Relaxed point defects in Cd2BeO3 (Cmc21)

Each is one defect in a periodic cell, named by the atoms that it adds and removes. Nearby atoms may have rearranged, and its site needn't be the most stable one. Unless it was free, the lattice is the bulk crystal's, which may come from another functional.

O in place of one Cd atom (Be12Cd23O37, charge +1, atomic moments summing to 0.9 μB), loosely relaxed in r2SCAN:
72
Lattice="0 0 -9.9438 5.0327 8.6704 0 5.0327 -8.6704 0" pbc="T T T"
Cd 3.584 -1.909 -9.873
Cd 8.644 1.078 -9.873
Cd 3.427 3.987 -9.895
O 1.449 -1.366 -9.835
O 1.393 1.469 -9.818
O 6.438 1.796 -9.756
O 6.405 -3.908 -9.743
O 3.735 -4.169 -9.602
O 8.785 -1.107 -9.617
O 2.679 1.837 -9.544
O 5.428 -6.317 -9.172
O 5.127 -0.472 -9.177
O 5.023 5.207 -9.16
Cd 1.505 -1.042 -7.676
Be 5.053 -0.854 -7.554
Cd 6.58 -3.915 -7.46
Cd 6.528 1.85 -7.484
Be 5.042 4.883 -7.547
Be 5.094 -6.711 -7.412
Cd 3.43 -3.942 -7.371
Cd 8.509 -1.083 -7.379
O 8.68 1.187 -7.42
O 3.642 -1.715 -7.314
Cd 3.3 1.747 -7.271
O 3.637 3.952 -7.296
O 6.396 -1.745 -7.188
O 6.386 4.001 -7.199
O 1.255 1.016 -6.948
O 5.058 -5.286 -6.705
O 5.003 0.524 -6.685
O 5.087 6.271 -6.671
Be 5.004 -4.88 -5.101
Be 4.997 0.885 -5.06
Cd 8.42 1.138 -5.096
Be 5.028 6.643 -5.057
Cd 3.389 -1.716 -5.035
Cd 3.41 3.911 -5.011
O 3.638 -3.938 -4.859
Cd 6.566 -1.811 -4.929
O 8.679 -1.049 -4.851
Cd 6.541 4.032 -4.939
Cd 1.427 0.963 -4.752
O 3.586 1.734 -4.762
O 6.374 -4.011 -4.74
O 6.352 1.804 -4.749
O 1.328 -1.228 -4.525
O 4.864 -6.225 -4.193
O 4.988 -0.485 -4.18
O 4.882 5.261 -4.178
Be 4.983 -6.608 -2.583
Cd 3.517 -3.925 -2.593
Cd 8.578 -0.994 -2.584
Be 5.042 -0.879 -2.586
Be 4.989 4.899 -2.576
Cd 6.677 -3.938 -2.5
O 1.323 1.128 -2.496
Cd 3.411 1.747 -2.465
Cd 6.633 1.872 -2.509
O 6.468 -1.72 -2.306
O 6.439 4.073 -2.313
O 3.732 -1.779 -2.18
Cd 1.599 -1.077 -2.215
O 3.692 3.904 -2.164
O 8.698 1.169 -2.144
O 5.065 -5.23 -1.718
O 5.055 0.535 -1.694
O 4.905 6.247 -1.701
Be 5.122 -4.806 -0.173
Be 5.432 0.679 -0.198
Cd 6.655 4.028 -0.054
Be 5.032 6.586 -0.105
Cd 6.743 -1.777 -0.046

O in place of one Cd atom (Be12Cd23O37, charge -1, atomic moments summing to 0.9 μB), loosely relaxed in r2SCAN:
72
Lattice="0 0 -9.9438 5.0327 8.6704 0 5.0327 -8.6704 0" pbc="T T T"
Cd 3.5 -1.768 -9.884
O 1.382 -1.287 -9.825
O 3.908 1.848 -9.757
O 6.387 -3.952 -9.738
O 0.883 1.485 -9.696
O 6.622 1.71 -9.742
O 3.681 -4.015 -9.637
O 8.713 -1.259 -9.63
O 5.051 5.172 -9.166
O 5.242 -6.178 -9.065
O 5.112 -0.48 -9.136
Cd 1.453 -0.844 -7.686
Cd 3.392 1.783 -7.622
Be 5.049 4.883 -7.555
Be 5.006 -0.833 -7.533
Cd 6.609 1.768 -7.473
Be 5.051 -6.65 -7.371
Cd 6.559 -3.967 -7.439
Cd 3.354 -3.827 -7.391
Cd 8.462 -1.186 -7.383
O 8.747 1.081 -7.359
O 3.566 -1.64 -7.267
O 6.337 -1.779 -7.181
O 6.377 3.947 -7.207
O 3.624 4.025 -7.223
O 1.355 1.229 -6.973
O 4.913 -5.219 -6.689
O 4.985 0.555 -6.672
O 5.156 6.299 -6.708
Be 4.937 -4.858 -5.079
Be 5.074 6.639 -5.082
Cd 3.32 -1.652 -4.99
Be 5.017 0.897 -5.043
Cd 8.534 1.016 -5.035
Cd 3.463 3.875 -4.965
Cd 6.515 -1.873 -4.938
O 8.641 -1.168 -4.867
Cd 6.587 3.938 -4.945
O 6.376 -4.066 -4.769
O 3.616 -3.866 -4.8
Cd 1.591 1.12 -4.781
O 6.456 1.734 -4.773
O 1.274 -1.105 -4.568
O 3.727 1.762 -4.578
O 4.829 -6.189 -4.189
O 5.011 -0.509 -4.189
O 4.996 5.252 -4.218
Be 5 -6.643 -2.598
Cd 8.525 -1.149 -2.603
Be 5.039 -0.888 -2.589
Be 5.008 4.88 -2.609
Cd 6.594 -4.063 -2.519
Cd 3.431 -3.888 -2.54
O 1.369 1.212 -2.55
Cd 6.661 1.787 -2.514
O 6.418 -1.839 -2.329
O 3.646 3.985 -2.273
O 6.407 3.983 -2.293
O 3.666 -1.732 -2.205
Cd 1.53 -0.934 -2.231
O 8.735 1.033 -2.234
Cd 3.442 1.75 -2.22
O 4.944 -5.258 -1.681
O 5.155 0.456 -1.688
O 4.984 6.229 -1.722
Be 5.03 -4.756 -0.159
Cd 6.607 -1.778 -0.07
Be 5.171 0.883 -0.094
Be 5.055 6.534 -0.103
Cd 8.651 0.894 -0.01
Cd 6.638 3.916 -0.021
Cd 3.422 3.959 -0.008

O in place of one Be atom (Be11Cd24O37, charge +2), loosely relaxed in r2SCAN:
72
Lattice="0 0 -9.9438 5.0327 8.6704 0 5.0327 -8.6704 0" pbc="T T T"
Cd 6.581 -1.86 -9.899
O 3.646 -3.904 -9.795
Cd 1.572 1.078 -9.808
O 3.684 1.786 -9.754
O 1.356 -1.138 -9.722
O 6.405 1.795 -9.67
O 6.368 -4.053 -9.632
O 8.684 -1.127 -9.619
O 4.865 -6.292 -9.502
O 5.041 -0.488 -9.133
O 5.001 5.264 -9.148
Cd 3.38 -3.789 -7.58
Be 5.034 4.895 -7.554
Cd 1.621 -1.165 -7.47
Be 5.08 -0.881 -7.54
Cd 3.669 1.836 -7.489
Cd 6.557 1.889 -7.45
O 4.808 -6.595 -7.419
Cd 6.643 -4.026 -7.407
Cd 8.528 -1.174 -7.41
O 6.437 -1.814 -7.27
O 1.725 0.979 -7.27
O 3.695 4.001 -7.174
O 6.435 4.039 -7.236
O 3.741 -1.741 -7.119
O 8.758 1.307 -7.069
O 4.766 -5.359 -6.751
O 5.094 6.257 -6.662
O 5.163 0.475 -6.639
Be 5.051 6.656 -5.069
Cd 6.556 -1.863 -5.008
Be 5.094 0.875 -5.041
Cd 1.632 1.062 -5.026
Cd 6.618 4.045 -4.966
Be 4.998 -4.911 -4.898
O 6.386 -4.091 -4.929
Cd 3.465 -1.76 -4.882
Cd 3.521 3.903 -4.922
O 8.666 -1.13 -4.847
O 6.435 1.841 -4.779
O 3.701 -4.008 -4.726
O 1.35 -1.104 -4.711
Cd 8.466 1.041 -4.732
O 3.716 1.727 -4.693
O 5.098 -6.314 -4.195
O 5.133 -0.488 -4.166
O 5.017 5.309 -4.172
Be 5.064 -6.674 -2.566
Cd 6.614 -4.003 -2.561
Be 5.063 -0.873 -2.585
Be 5.007 4.917 -2.582
Cd 3.415 -3.901 -2.455
Cd 8.447 -1.158 -2.535
Cd 1.484 -1.038 -2.455
Cd 6.533 1.86 -2.504
O 8.67 1.084 -2.352
Cd 3.448 1.753 -2.432
O 3.63 -1.709 -2.339
O 3.646 3.985 -2.294
O 6.379 4.033 -2.267
O 6.377 -1.848 -2.226
O 1.351 1.137 -2.158
O 5.007 -5.243 -1.752
O 5.086 0.478 -1.672
O 4.971 6.278 -1.676
Be 4.993 -4.804 -0.158
Cd 3.478 -1.686 -0.092
Be 5.053 0.876 -0.084
Cd 8.389 0.972 -0.138
Be 5.013 6.643 -0.072
Cd 3.443 3.976 -0.029
Cd 6.576 3.99 -0.02

O in place of one Be atom (Be11Cd24O37, charge -2), loosely relaxed in r2SCAN:
72
Lattice="0 0 -9.9438 5.0327 8.6704 0 5.0327 -8.6704 0" pbc="T T T"
Cd 6.354 -1.876 -9.928
Cd 3.202 -1.596 -9.916
Cd 6.657 3.676 -9.876
O 3.597 -3.834 -9.763
O 8.571 -1.517 -9.841
Cd 1.821 1.441 -9.785
O 3.993 2.047 -9.777
O 1.152 -0.795 -9.71
Cd 8.891 0.715 -9.715
O 6.695 1.505 -9.719
O 5.002 -6.169 -9.276
O 4.914 -0.446 -9.163
O 5.324 5.295 -9.18
Cd 6.316 -4.775 -7.785
Cd 3.006 -3.583 -7.571
Be 4.918 -0.895 -7.557
Be 5.078 4.901 -7.589
Cd 8.24 -1.84 -7.5
Cd 7.063 1.508 -7.463
Cd 4.107 2.128 -7.463
Cd 1.149 -0.529 -7.406
O 3.453 4.431 -7.357
O 6.023 -2.129 -7.333
O 8.898 0.236 -7.29
O 2.007 1.533 -7.322
O 6.001 3.623 -7.257
O 3.363 -1.502 -7.237
O 3.426 -5.5 -6.725
O 5.277 0.422 -6.656
O 5.311 6.225 -6.677
O 4.831 -5.36 -6.375
Cd 6.378 -2.016 -5.091
Cd 8.76 0.695 -5.088
Be 5.216 0.82 -5.062
Cd 1.737 1.486 -5.106
Be 5.132 6.595 -5.093
Cd 3.232 -1.684 -4.971
Cd 6.796 3.704 -5.034
Cd 3.575 4.189 -5.042
Be 4.922 -4.895 -4.841
O 1.19 -0.806 -4.756
O 3.925 1.933 -4.782
O 6.422 -4.221 -4.695
O 8.589 -1.535 -4.725
O 6.666 1.528 -4.652
O 3.703 -3.841 -4.534
O 4.975 -0.554 -4.215
O 5.373 5.217 -4.232
O 4.945 -6.404 -4.116
Be 4.983 -0.849 -2.597
Be 5.2 4.892 -2.625
Be 5.041 -6.672 -2.516
Cd 6.502 -4.085 -2.462
Cd 8.419 -1.358 -2.455
Cd 1.416 -0.68 -2.486
Cd 3.728 1.991 -2.511
Cd 3.252 -3.723 -2.357
Cd 6.964 1.645 -2.419
O 3.686 4.213 -2.368
O 6.26 -1.858 -2.27
O 3.503 -1.539 -2.215
O 6.376 3.812 -2.183
O 8.981 0.807 -2.106
O 1.574 1.472 -2.14
O 4.75 -5.241 -1.797
O 5.274 6.286 -1.751
O 5.151 0.536 -1.734
Be 4.888 -4.896 -0.233
Be 5.18 0.898 -0.124
Cd 3.571 4.262 -0.098
Be 5.114 6.644 -0.142
O 6.396 -4.077 -0.011

O in place of one Be atom (Be11Cd24O37, charge +1, atomic moments summing to 0.9 μB), loosely relaxed in r2SCAN:
72
Lattice="0 0 -9.9438 5.0327 8.6704 0 5.0327 -8.6704 0" pbc="T T T"
Cd 6.602 -1.849 -9.875
O 3.636 -3.904 -9.835
O 3.7 1.806 -9.786
O 1.376 -1.198 -9.749
Cd 1.587 1.037 -9.726
O 6.411 1.814 -9.704
O 6.362 -4.034 -9.618
O 8.702 -1.095 -9.64
O 4.905 -6.269 -9.462
O 5.041 -0.467 -9.133
O 4.955 5.27 -9.149
Cd 3.391 -3.824 -7.63
Cd 1.668 -1.276 -7.484
Be 5.111 -0.885 -7.538
Cd 3.706 1.824 -7.5
Cd 6.552 1.913 -7.469
Be 4.996 4.905 -7.549
Cd 6.61 -4.039 -7.393
Cd 8.562 -1.081 -7.415
O 1.829 0.852 -7.389
O 6.49 -1.807 -7.315
O 6.411 4.067 -7.251
O 4.814 -6.612 -7.234
O 3.676 3.991 -7.172
O 3.807 -1.795 -7.104
O 8.656 1.291 -7.012
O 4.7 -5.297 -6.661
O 5.057 6.267 -6.659
O 5.203 0.462 -6.631
Cd 1.59 1.053 -5.192
Cd 6.577 -1.853 -5.056
Be 5.039 6.658 -5.058
Be 5.094 0.871 -5.04
Cd 6.637 4.055 -4.982
Be 4.993 -4.93 -4.931
O 6.396 -4.078 -4.936
Cd 3.465 -1.764 -4.876
Cd 3.524 3.871 -4.917
O 8.667 -1.127 -4.801
O 6.407 1.862 -4.752
O 3.705 -4.005 -4.661
O 1.345 -1.106 -4.704
Cd 8.453 1.06 -4.72
O 3.683 1.688 -4.7
O 5.14 -6.329 -4.192
O 5.152 -0.5 -4.169
O 5.018 5.292 -4.186
Be 5.086 -6.664 -2.56
Cd 6.607 -3.985 -2.596
Be 5.068 -0.875 -2.587
Be 4.993 4.914 -2.594
Cd 8.43 -1.124 -2.512
Cd 1.472 -1.023 -2.454
Cd 6.516 1.877 -2.495
Cd 3.414 -3.905 -2.427
O 3.626 -1.699 -2.351
Cd 3.402 1.732 -2.441
O 8.662 1.117 -2.343
O 3.632 3.975 -2.316
O 6.366 4.045 -2.255
O 6.373 -1.844 -2.196
O 1.329 1.127 -2.076
O 5.032 -5.232 -1.755
O 5.076 0.477 -1.686
O 4.948 6.274 -1.692
Be 5.007 -4.804 -0.171
Cd 3.504 -1.681 -0.11
Be 5.053 0.894 -0.104
Cd 8.414 1.016 -0.119
Cd 3.411 3.973 -0.053
Be 5.008 6.641 -0.089
Cd 6.548 4.017 -0.021

O in place of one Be atom (Be11Cd24O37, charge -1, atomic moments summing to 0.9 μB), loosely relaxed in r2SCAN:
72
Lattice="0 0 -9.9438 5.0327 8.6704 0 5.0327 -8.6704 0" pbc="T T T"
O 6.471 -4.126 -9.933
Cd 3.2 -1.539 -9.864
O 3.693 -3.794 -9.757
O 8.556 -1.5 -9.836
O 3.879 1.93 -9.761
O 1.136 -0.785 -9.689
Cd 8.797 0.742 -9.689
O 6.63 1.633 -9.728
O 5.01 -6.172 -9.298
O 5.348 5.3 -9.172
O 4.993 -0.456 -9.147
Cd 6.433 -4.919 -7.803
Cd 3.213 -3.591 -7.556
Be 4.951 -0.93 -7.551
Be 5.186 4.911 -7.574
Cd 8.189 -1.861 -7.542
Cd 6.874 1.599 -7.494
Cd 3.905 1.88 -7.474
Cd 1.078 -0.522 -7.396
O 8.698 0.261 -7.354
O 3.641 4.16 -7.369
O 6.018 -2.189 -7.297
O 3.365 -1.463 -7.27
O 6.408 3.869 -7.2
O 1.784 1.561 -7.148
O 3.8 -6.074 -6.682
O 5.148 6.273 -6.684
O 5.246 0.398 -6.63
O 4.659 -5.047 -6.478
Cd 6.381 -1.991 -5.055
Cd 8.707 0.706 -5.102
Cd 3.569 4.144 -5.077
Be 5.048 6.616 -5.076
Cd 3.221 -1.623 -5.013
Be 5.197 0.833 -5.034
Cd 1.729 1.446 -4.921
Cd 6.769 3.752 -4.925
Be 4.933 -4.834 -4.813
O 1.159 -0.831 -4.768
O 3.921 1.92 -4.776
O 6.424 -4.198 -4.718
O 8.553 -1.474 -4.674
O 6.635 1.574 -4.68
O 3.676 -3.801 -4.598
O 4.868 -6.32 -4.18
O 4.961 -0.545 -4.193
O 5.286 5.241 -4.23
Be 5.003 -6.634 -2.576
Be 4.989 -0.851 -2.579
Be 5.188 4.906 -2.622
Cd 6.595 -4.102 -2.47
Cd 1.401 -0.732 -2.495
Cd 3.769 1.952 -2.513
Cd 3.341 -3.667 -2.378
Cd 8.398 -1.328 -2.404
Cd 6.954 1.677 -2.424
O 6.248 -1.892 -2.276
O 1.567 1.458 -2.327
O 6.45 3.872 -2.26
O 3.735 4.152 -2.309
O 3.501 -1.505 -2.17
O 8.966 0.855 -2.108
O 4.801 -5.21 -1.815
O 5.194 0.529 -1.722
O 5.248 6.285 -1.734
Be 4.947 -4.882 -0.243
Be 5.175 0.892 -0.124
Be 5.095 6.65 -0.13
Cd 6.335 -1.941 -0.005
Cd 1.727 1.416 -0.017
Cd 6.755 3.792 -0.005
Cd 3.65 4.173 -0.047

Cd in place of one O atom (Be12Cd25O35, charge +2), loosely relaxed in r2SCAN:
72
Lattice="0 0 -9.9438 5.0327 8.6704 0 5.0327 -8.6704 0" pbc="T T T"
Cd 3.458 -1.833 -9.907
Cd 6.597 -1.799 -9.932
Cd 3.46 3.928 -9.901
Cd 6.585 3.93 -9.923
O 6.351 -4.063 -9.763
O 3.696 -4.099 -9.732
O 1.376 -1.154 -9.69
O 8.679 -1.153 -9.661
O 3.593 1.715 -9.722
O 6.434 1.717 -9.733
O 5.021 -0.506 -9.165
O 5.029 5.26 -9.176
Cd 5 -6.334 -8.573
Be 5.017 -0.818 -7.568
Be 5.019 4.91 -7.589
Cd 6.681 -3.803 -7.458
Cd 3.402 1.794 -7.46
Cd 6.61 1.787 -7.468
Cd 3.342 -3.832 -7.429
Cd 1.508 -0.974 -7.435
Cd 8.534 -0.96 -7.405
O 3.623 -1.69 -7.258
O 3.64 3.996 -7.289
O 6.379 3.983 -7.276
O 6.416 -1.671 -7.246
O 1.292 1.224 -6.901
O 8.732 1.254 -6.91
O 5.036 -5.098 -6.752
O 5.006 0.539 -6.668
O 5.025 6.272 -6.698
Be 5.027 -6.661 -6.239
Be 5.021 -4.76 -5.093
Be 5.006 0.926 -5.059
Be 5.016 6.584 -5.085
Cd 3.504 -1.789 -5.005
Cd 6.537 -1.773 -4.994
Cd 3.441 3.982 -5.03
Cd 6.553 3.985 -5.018
O 3.637 -3.982 -4.809
O 6.379 -3.962 -4.775
O 8.666 -1.221 -4.766
O 1.377 -1.26 -4.738
Cd 1.783 0.866 -4.731
Cd 8.241 0.907 -4.738
O 3.695 1.839 -4.714
O 6.315 1.838 -4.707
O 5.024 -6.356 -4.557
O 5.006 -0.46 -4.17
O 4.991 5.24 -4.173
Be 5.02 -6.637 -2.774
Cd 3.367 -3.917 -2.594
Cd 6.686 -3.899 -2.562
Be 5.017 -0.86 -2.568
Be 5.011 4.893 -2.564
Cd 1.573 -1.179 -2.494
Cd 8.498 -1.158 -2.521
O 1.342 1.125 -2.465
O 8.682 1.143 -2.473
Cd 3.504 1.867 -2.461
Cd 6.508 1.865 -2.457
O 3.671 -1.776 -2.218
O 6.397 -1.741 -2.243
O 3.66 4.021 -2.195
O 6.383 4.031 -2.222
O 5.023 -5.222 -1.911
O 5.006 0.5 -1.688
O 5.014 6.283 -1.684
Be 5.023 -4.576 -0.474
Cd 1.551 0.969 -0.264
Cd 8.474 0.955 -0.277
Be 5.009 0.849 -0.093
Be 5.02 6.628 -0.076

Cd in place of one O atom (Be12Cd25O35, charge +4), loosely relaxed in r2SCAN:
72
Lattice="0 0 -9.9438 5.0327 8.6704 0 5.0327 -8.6704 0" pbc="T T T"
Cd 3.662 -1.595 -9.887
Cd 1.266 0.755 -9.87
O 1.435 -1.493 -9.765
Cd 6.847 -2.171 -9.706
O 3.472 1.391 -9.687
O 6.583 -4.334 -9.595
O 3.883 -4.095 -9.606
O 8.776 -0.898 -9.578
O 6.212 2.179 -9.643
O 5.407 -0.437 -9.172
O 4.695 5.286 -9.139
Cd 8.341 2.561 -9.034
Be 5.235 -0.837 -7.575
Be 4.981 4.925 -7.576
Cd 1.498 -1.366 -7.471
O 1.16 0.949 -7.55
O 3.704 -1.537 -7.36
Cd 8.45 -0.816 -7.368
Cd 3.314 1.411 -7.386
O 6.629 4.406 -7.372
Cd 7 -4.137 -7.32
Cd 3.818 -3.703 -7.273
O 6.458 -1.94 -7.281
Cd 6.154 2.266 -7.263
O 8.59 1.416 -7.225
O 3.977 3.631 -7.155
Be 5.052 -6.763 -7.118
O 5.24 -5.304 -6.685
O 4.811 6.251 -6.683
O 5.195 0.46 -6.607
Be 5.19 -4.898 -5.056
Be 4.91 6.659 -5.126
Cd 6.693 -1.947 -5.031
Cd 3.618 -1.525 -4.999
Be 5.08 0.851 -5.014
Cd 6.687 4.433 -5.032
O 3.856 -3.834 -4.87
O 8.708 -0.882 -4.907
Cd 3.664 3.61 -4.876
O 1.408 -1.295 -4.782
Cd 1.366 0.87 -4.807
Cd 8.189 1.318 -4.837
O 6.155 2.15 -4.788
O 6.609 -4.119 -4.733
O 3.512 1.397 -4.708
O 5.01 -6.28 -4.199
O 4.847 5.339 -4.179
O 5.345 -0.491 -4.109
Cd 8.513 -0.991 -2.733
Be 4.93 -6.646 -2.559
Cd 3.706 -3.806 -2.633
Be 4.976 4.977 -2.6
Cd 6.914 -3.986 -2.517
Be 5.219 -0.851 -2.506
Cd 6.297 2.326 -2.542
Cd 1.552 -1.333 -2.441
O 8.446 1.306 -2.372
Cd 3.296 1.49 -2.398
O 3.882 3.721 -2.275
O 6.567 4.465 -2.294
O 3.759 -1.626 -2.188
O 1.137 0.95 -2.138
O 6.515 -1.815 -2.02
O 5.139 -5.223 -1.727
O 5.229 0.599 -1.654
O 4.755 6.3 -1.683
Cd 7.406 0.437 -0.611
Be 5.236 -4.582 -0.327
Cd 6.599 4.643 -0.071
Be 4.838 6.654 -0.089
Be 4.974 0.908 -0.043
Cd 3.648 3.564 -0.001

Cd in place of one O atom (Be12Cd25O35, charge +3, atomic moments summing to 0.7 μB), loosely relaxed in r2SCAN:
72
Lattice="0 0 -9.9438 5.0327 8.6704 0 5.0327 -8.6704 0" pbc="T T T"
Cd 3.499 -1.748 -9.861
Cd 1.325 1.047 -9.854
Cd 3.556 3.818 -9.938
Cd 6.628 -2.13 -9.681
O 1.365 -1.169 -9.716
O 3.539 1.624 -9.722
O 6.459 -4.29 -9.589
O 3.765 -4.157 -9.626
O 8.654 -1.095 -9.597
O 6.398 1.934 -9.591
Cd 8.734 2.163 -9.322
O 5.171 -0.481 -9.17
O 4.919 5.3 -9.141
Be 5.091 -0.867 -7.567
Be 5.048 4.911 -7.553
Cd 1.549 -1.148 -7.464
Cd 8.525 -0.948 -7.4
Cd 3.442 1.7 -7.44
Cd 6.819 -4.031 -7.303
Cd 3.597 -3.876 -7.341
O 6.431 -1.836 -7.281
O 3.681 -1.703 -7.296
O 1.321 1.084 -7.27
Cd 6.457 1.947 -7.312
O 6.518 4.139 -7.316
O 8.691 1.3 -7.204
O 3.816 3.862 -7.156
Be 5.089 -6.74 -7.06
O 5.147 -5.267 -6.665
O 5.016 6.266 -6.669
O 5.046 0.44 -6.614
Cd 6.605 4.237 -5.06
Be 5.031 6.677 -5.112
Be 5.113 -4.856 -5.05
Cd 6.614 -1.805 -5.044
Cd 3.547 -1.657 -4.99
Be 5.029 0.877 -5.028
O 8.709 -0.993 -4.932
Cd 1.548 0.999 -4.851
Cd 8.385 1.209 -4.85
O 6.308 1.975 -4.872
Cd 3.554 3.835 -4.888
O 3.74 -3.908 -4.833
O 6.49 -3.985 -4.744
O 1.406 -1.169 -4.705
O 3.627 1.653 -4.641
O 5.078 -6.238 -4.197
O 4.946 5.357 -4.156
O 5.183 -0.474 -4.101
Cd 8.616 -1.163 -2.771
Cd 6.398 2.139 -2.674
Be 4.996 -6.624 -2.592
Cd 3.54 -3.847 -2.614
Be 5.03 4.965 -2.562
Cd 6.758 -3.911 -2.532
Be 5.144 -0.841 -2.497
Cd 1.605 -1.129 -2.399
O 8.55 1.201 -2.439
Cd 3.37 1.709 -2.369
O 1.253 1.088 -2.173
O 3.754 3.923 -2.246
O 6.485 4.234 -2.246
O 3.753 -1.692 -2.146
O 6.521 -1.721 -2.047
O 5.068 -5.193 -1.743
O 5.193 0.599 -1.656
O 4.958 6.32 -1.666
Cd 7.4 0.264 -0.773
Be 5.128 -4.586 -0.329
Be 4.947 6.681 -0.068
Be 4.974 0.91 -0.036
Cd 6.574 4.185 -0.015

Be in place of one O atom (Be13Cd24O35, charge +2), loosely relaxed in r2SCAN:
72
Lattice="0 0 -9.9438 5.0327 8.6704 0 5.0327 -8.6704 0" pbc="T T T"
Cd 3.405 -1.769 -9.868
Cd 1.56 1.149 -9.905
O 3.625 -4.003 -9.732
O 1.331 -1.051 -9.66
O 3.705 1.784 -9.724
O 6.363 -4.032 -9.57
O 6.427 1.818 -9.567
O 4.968 5.374 -9.15
O 4.9 -6.343 -9.064
O 5.097 -0.525 -9.145
Cd 8.219 -1.807 -8.083
Be 4.674 -6.637 -7.55
Be 5.055 4.924 -7.589
Cd 3.444 -3.891 -7.477
Be 5.043 -0.868 -7.541
Cd 1.707 -0.667 -7.451
Cd 3.306 1.778 -7.467
Cd 6.538 1.863 -7.352
Cd 6.487 -4.091 -7.333
O 3.642 -1.744 -7.251
O 3.668 4.104 -7.241
O 6.389 4.126 -7.183
O 6.334 -1.833 -7.119
O 9.006 0.709 -7.022
O 4.989 0.521 -6.678
O 4.966 6.713 -6.723
O 4.834 -5.422 -6.612
Be 9.29 -0.589 -6.248
Be 5.027 0.895 -5.08
Cd 1.696 1.112 -5.14
Be 5.057 -4.904 -5.026
Cd 3.558 -1.817 -4.987
Cd 3.524 3.933 -4.992
Be 5.166 6.691 -4.968
O 6.443 -3.995 -4.901
Cd 6.677 -1.755 -4.94
O 6.428 1.85 -4.868
Cd 6.657 4.068 -4.917
O 8.828 -0.918 -4.805
O 1.458 -1.107 -4.701
Cd 8.52 1.372 -4.741
O 3.73 -4.01 -4.649
O 3.736 1.8 -4.616
O 5.067 -0.448 -4.187
O 5.017 5.334 -4.218
O 5.267 -6.248 -4.135
Cd 6.625 -4.07 -2.625
Be 5.091 -0.855 -2.62
Be 5.067 4.931 -2.592
Be 5.147 -6.643 -2.536
O 6.492 -1.829 -2.477
Cd 8.593 -1.069 -2.486
Cd 1.707 -1.017 -2.474
Cd 6.567 1.853 -2.537
Cd 3.513 -3.937 -2.388
Cd 3.528 1.806 -2.4
O 8.719 1.17 -2.344
O 6.431 4.015 -2.299
O 3.774 -1.75 -2.18
O 1.423 1.131 -2.152
O 3.696 4.048 -2.243
O 5.176 0.477 -1.65
O 5.182 6.3 -1.749
O 5.1 -5.285 -1.629
Cd 6.362 -1.908 -0.289
Be 5.088 6.7 -0.186
O 8.627 -1.127 -0.107
Cd 8.426 1.064 -0.107
Be 5.003 -4.904 -0.042
Be 5.099 0.873 -0.04
Cd 3.425 3.973 -0.001
Cd 6.545 3.999 -0.018

Be in place of one O atom (Be13Cd24O35, charge +4), relaxed in r2SCAN:
72
Lattice="0 0 -9.9438 5.0327 8.6704 0 5.0327 -8.6704 0" pbc="T T T"
O 8.637 -1.063 -9.872
Cd 6.614 4.056 -9.924
O 1.348 -1.066 -9.815
O 6.416 -4.092 -9.658
O 3.688 -3.966 -9.668
O 3.604 1.725 -9.614
O 6.368 1.821 -9.624
O 5.046 -0.551 -9.171
O 4.956 -6.379 -9.054
O 4.992 5.368 -9.148
Cd 1.635 -1.398 -7.696
Cd 8.352 -1.14 -7.73
Be 5.056 -0.878 -7.574
Be 5 4.947 -7.566
Be 4.933 -6.617 -7.516
Cd 6.638 -3.987 -7.422
Cd 3.587 -3.885 -7.431
Cd 3.562 1.825 -7.42
Cd 6.481 2.01 -7.429
O 6.384 -1.804 -7.205
O 3.704 4.001 -7.206
O 6.461 4.178 -7.244
O 3.673 -1.694 -7.148
O 4.747 -8.032 -6.848
O 5.132 0.498 -6.711
O 4.939 6.402 -6.667
O 5.052 -5.362 -6.64
Be 4.957 8.175 -5.838
Be 5.041 -4.835 -5.056
Be 5.068 0.88 -5.123
Cd 6.598 -1.795 -4.97
O 1.222 -0.928 -4.972
Cd 6.685 4.071 -4.981
Be 4.96 6.47 -5.022
Cd 3.452 -1.683 -4.926
O 3.65 1.754 -4.902
Cd 3.476 3.955 -4.944
O 6.438 -3.993 -4.781
O 3.71 -3.896 -4.789
O 8.786 -1.004 -4.842
Cd 8.378 1.242 -4.777
Cd 1.588 1.283 -4.755
O 6.356 1.894 -4.835
O 5.093 -0.41 -4.187
O 5.048 5.247 -4.161
O 4.986 -6.173 -4.141
Be 4.985 -6.623 -2.56
Be 5.04 -0.851 -2.622
Be 5.039 4.876 -2.557
Cd 3.508 -3.958 -2.5
Cd 6.583 -4.037 -2.497
Cd 1.503 -1.078 -2.52
Cd 8.435 -1.083 -2.479
Cd 3.503 1.788 -2.477
Cd 6.504 1.881 -2.477
O 3.608 -1.726 -2.395
O 8.632 1.129 -2.353
O 6.367 -1.823 -2.335
O 1.358 1.126 -2.344
O 3.67 3.959 -2.272
O 6.432 4.04 -2.236
O 5.037 0.494 -1.658
O 4.998 6.282 -1.747
O 5.004 -5.322 -1.616
Be 4.989 6.687 -0.172
Cd 6.525 -1.916 -0.088
Cd 3.49 -1.78 -0.136
Cd 1.521 1.128 -0.098
Cd 8.41 1.136 -0.126
Be 5.016 -4.905 -0.037
Be 5.026 0.841 -0.044
Cd 3.492 3.948 -0.001
